Relaxed surfaces of Li2Cu5S5 (P63/mmc)

Miller indices refer to the conventional cell with roughly a = 3.8 Å, c = 30.9 Å. A slab's termination, or an adsorbate's site, needn't be the most stable one. Unless it was free, the lattice is the bulk crystal's, which may come from another functional.

A (0001) slab (10 Cu, 4 Li and 10 S atoms), relaxed in r2SCAN with the first 16 atoms held:
24
Lattice="3.7472 0 0 -1.8736 3.2451 0 0 0 43.1916" pbc="T T F"
Cu 0 2.163 11.678
Cu 1.874 1.082 13.386
S 0 2.163 14.087
Li 0 0 15.749
S 1.874 1.082 17.292
Cu 0 2.163 17.994
Cu 1.874 1.082 20.395
S 0 2.163 20.395
Cu 0 2.163 22.796
S 1.874 1.082 23.498
Li 0 0 25.041
S 0 2.163 26.704
Cu 1.874 1.082 27.404
Cu 0 2.163 29.113
S 1.874 1.082 29.813
Li 0 0 31.476
Cu 1.874 1.082 7.427
S 0 2.163 7.65
Li 0 0 9.391
S 1.874 1.082 10.974
S 0 2.163 32.988
Cu 1.874 1.082 33.737
Cu 0 2.163 35.478
S 1.874 1.082 36.044
